Relaxed crystal structures

VSiF6 (Fm-3m), relaxed in r2SCAN+U:
{"group": "Fm-3m", "cell": {"a": 7.532}, "sites": [["V", "4a", 0, 0, 0], ["Si", "4b", 0.5, 0.5, 0.5], ["F", "24e", 0.2761, 0, 0]]}

V(BF4)F (C2/c), relaxed in r2SCAN+U:
{"group": "C2/c", "cell": {"a": 7.016, "b": 7.955, "c": 7.424, "beta": 117.52}, "sites": [["V", "4b", 0, 0.5, 0], ["B", "4e", 0, 0.158, 0.25], ["F", "8f", 0.1654, 0.0565, 0.3893], ["F", "8f", 0.0794, 0.2593, 0.1453], ["F", "4e", 0, 0.5943, 0.25]]}

VSiF6 (P-31c), relaxed in r2SCAN+U:
{"group": "P-31c", "cell": {"a": 4.761, "c": 8.944}, "sites": [["Si", "2b", 0, 0, 0], ["V", "2d", "2/3", "1/3", 0.25], ["F", "12i", 0.2925, 0.004, 0.1094]]}
